Relaxed structures: Pm-3n V3Sn(100) on P63/mmc Hf(10-10)

2 cells of V3Sn(100) on 3 of Hf(10-10), with [010] along [0001]; the film is strained by +1.9% and −3.1% in the plane and +0.8% along its normal. The learned potential PET-MAD placed the film on the substrate, for up to three pairs of terminations. DFT then relaxed up to 6 Å on each side of the interface, with the rest of the substrate held and the rest of the film rigid, and the same atoms of each slab alone.

The interface (30 Hf, 10 Sn and 30 V atoms), relaxed in r2SCAN+rVV10:
70
Lattice="0 5.022 0 -9.5482 0 0 0 0 38.4" pbc="T T F"
Hf -6.383 3.772 6.931
Hf -3.2 3.772 6.931
Hf -0.017 3.772 6.931
Hf -7.972 1.257 7.821
Hf -4.789 1.257 7.821
Hf -1.607 1.257 7.821
Hf -7.966 3.771 9.6
Hf -4.784 3.771 9.6
Hf -1.601 3.771 9.6
Hf -6.374 1.257 10.545
Hf -3.191 1.257 10.545
Hf -0.008 1.257 10.545
Hf -6.365 3.767 12.372
Hf -3.183 3.767 12.372
Hf 0 3.767 12.372
Hf -7.957 1.256 13.29
Hf -4.774 1.256 13.29
Hf -1.591 1.256 13.29
Hf -4.771 3.774 15.072
Hf -7.966 3.771 15.179
Hf -1.577 3.771 15.18
Hf -6.319 1.262 16.021
Hf -3.226 1.262 16.024
Hf -9.546 1.258 16.099
Hf -6.354 3.74 17.767
Hf -3.182 3.742 17.772
Hf -9.541 3.814 18.277
Hf -7.964 1.307 18.716
Hf -1.573 1.309 18.716
Hf -4.77 1.108 18.992
V -7.257 3.905 20.212
V -2.265 3.908 20.216
V -4.759 3.019 20.902
V -9.533 2.682 21.125
V -9.534 0.001 21.175
Sn -7.079 1.417 21.418
Sn -2.437 1.42 21.423
V -4.757 0.021 21.662
V -7.118 3.937 22.55
V -2.392 3.94 22.553
Sn -9.529 3.744 23.768
V -5.948 1.141 23.916
V -3.564 1.141 23.917
V -8.336 1.224 23.885
V -1.174 1.224 23.886
Sn -4.755 3.626 23.894
V -7.172 3.756 25.133
V -2.338 3.756 25.133
Sn -7.142 1.232 26.346
Sn -2.368 1.232 26.346
V -9.531 2.523 26.345
V -4.756 2.523 26.345
V -9.532 4.962 26.345
V -4.758 4.962 26.345
V -7.131 3.744 27.533
V -2.357 3.744 27.533
Sn -9.517 3.74 28.727
Sn -4.743 3.74 28.727
V -8.339 1.232 28.892
V -5.926 1.23 28.884
V -3.565 1.232 28.892
V -1.152 1.23 28.884
V -7.13 3.744 30.164
V -2.356 3.744 30.164
V -9.516 2.552 31.083
V -4.742 2.552 31.083
V -9.519 4.934 31.081
V -4.745 4.934 31.081
Sn -7.129 1.232 31.517
Sn -2.355 1.232 31.517

The strained slab of Pm-3n V3Sn(100) alone (10 Sn and 30 V atoms), relaxed in r2SCAN+rVV10:
40
Lattice="0 5.022 0 -9.5482 0 0 0 0 25.6" pbc="T T F"
V -6.201 3.727 7.095
V -3.299 3.729 7.095
Sn -7.169 1.216 7.957
Sn -2.33 1.219 7.955
V -9.522 2.544 8.449
V -9.525 4.912 8.448
V -4.75 2.469 8.475
V -4.75 4.989 8.474
V -7.196 3.728 9.317
V -2.307 3.729 9.317
V -8.349 1.218 10.656
V -5.952 1.218 10.668
V -3.552 1.218 10.667
V -1.157 1.218 10.659
Sn -9.526 3.729 10.825
Sn -4.752 3.729 10.817
V -7.128 3.728 12.036
V -2.375 3.728 12.037
Sn -7.142 1.217 13.212
Sn -2.368 1.217 13.212
V -9.531 2.509 13.211
V -4.757 2.509 13.211
V -9.532 4.947 13.212
V -4.758 4.947 13.212
V -7.131 3.73 14.4
V -2.357 3.73 14.4
Sn -9.517 3.726 15.594
Sn -4.743 3.726 15.594
V -8.34 1.218 15.759
V -5.926 1.216 15.751
V -3.566 1.218 15.759
V -1.152 1.216 15.751
V -7.13 3.729 17.031
V -2.356 3.729 17.031
V -9.516 2.538 17.949
V -4.742 2.538 17.949
V -9.519 4.92 17.947
V -4.745 4.92 17.947
Sn -7.129 1.218 18.384
Sn -2.355 1.218 18.384

The interface (30 Hf, 10 Sn and 30 V atoms), relaxed in r2SCAN+rVV10:
70
Lattice="0 5.022 0 -9.5482 0 0 0 0 38.4" pbc="T T F"
Hf -6.383 3.772 6.89
Hf -3.2 3.772 6.89
Hf -0.017 3.772 6.89
Hf -7.972 1.257 7.78
Hf -4.789 1.257 7.78
Hf -1.607 1.257 7.78
Hf -7.966 3.771 9.559
Hf -4.784 3.771 9.559
Hf -1.601 3.771 9.559
Hf -6.374 1.257 10.504
Hf -3.191 1.257 10.504
Hf -0.008 1.257 10.504
Hf -6.365 3.767 12.331
Hf -3.183 3.767 12.331
Hf 0 3.767 12.331
Hf -7.957 1.256 13.25
Hf -4.774 1.256 13.25
Hf -1.591 1.256 13.25
Hf -8 3.767 15.091
Hf -1.545 3.765 15.095
Hf -4.774 3.738 15.239
Hf -6.517 1.242 15.907
Hf -3.027 1.238 15.902
Hf -9.543 1.263 16.044
Hf -6.448 3.881 17.912
Hf -3.102 3.896 17.919
Hf -4.769 1.657 18.011
Hf -9.546 3.805 17.971
Hf -1.812 1.334 18.737
Hf -7.729 1.314 18.757
Sn -4.799 0.258 20.45
V -5.97 2.792 20.661
V -3.61 2.794 20.652
V -8.312 3.159 20.655
V -1.267 3.162 20.656
Sn -0.016 0.596 20.778
V -2.44 0.472 21.843
V -7.147 0.471 21.856
V -4.792 1.624 22.969
V -4.793 4.29 23.037
Sn -7.174 2.98 23.11
Sn -2.413 2.98 23.107
V -0.02 4.295 23.123
V -0.019 1.748 23.194
V -7.185 0.471 24.261
V -2.399 0.47 24.256
Sn -4.792 0.468 25.565
Sn -0.018 0.468 25.565
V -8.383 2.981 25.566
V -5.975 2.978 25.565
V -3.609 2.981 25.566
V -1.201 2.978 25.565
V -7.179 0.471 26.831
V -2.405 0.471 26.831
V -4.798 1.681 28.025
V -0.024 1.681 28.025
Sn -7.183 2.981 28
Sn -2.409 2.981 28
V -4.797 4.279 28.023
V -0.023 4.279 28.023
V -7.184 0.472 29.339
V -2.409 0.472 29.339
V -8.202 2.979 30.511
V -6.159 2.979 30.505
V -3.428 2.979 30.511
V -1.385 2.979 30.505
Sn -4.796 0.467 30.602
Sn -0.022 0.467 30.602
V -7.184 0.468 31.588
V -2.41 0.468 31.588

The strained slab of Pm-3n V3Sn(100) alone (10 Sn and 30 V atoms), relaxed in r2SCAN+rVV10:
40
Lattice="0 5.022 0 -9.5482 0 0 0 0 25.6" pbc="T T F"
Sn -4.785 0.479 7.118
Sn -0.01 0.479 7.118
V -8.578 2.993 7.651
V -5.765 2.989 7.652
V -3.804 2.991 7.651
V -0.99 2.987 7.652
V -7.171 0.471 8.604
V -2.397 0.488 8.604
V -4.78 1.662 9.798
V -0.015 1.662 9.798
V -4.79 4.318 9.798
V -0.006 4.318 9.798
Sn -7.172 2.981 9.942
Sn -2.398 2.999 9.942
V -7.172 0.472 11.044
V -2.398 0.487 11.044
Sn -4.785 0.479 12.347
Sn -0.011 0.479 12.347
V -8.376 2.992 12.348
V -5.968 2.989 12.347
V -3.602 2.992 12.348
V -1.194 2.989 12.347
V -7.172 0.482 13.613
V -2.398 0.482 13.613
V -4.791 1.692 14.807
V -0.017 1.692 14.807
Sn -7.176 2.992 14.782
Sn -2.402 2.992 14.782
V -4.79 4.29 14.805
V -0.015 4.29 14.805
V -7.176 0.483 16.121
V -2.402 0.483 16.121
V -8.195 2.99 17.293
V -6.152 2.99 17.288
V -3.421 2.99 17.293
V -1.378 2.99 17.288
Sn -4.789 0.478 17.384
Sn -0.015 0.478 17.384
V -7.177 0.479 18.37
V -2.403 0.479 18.37
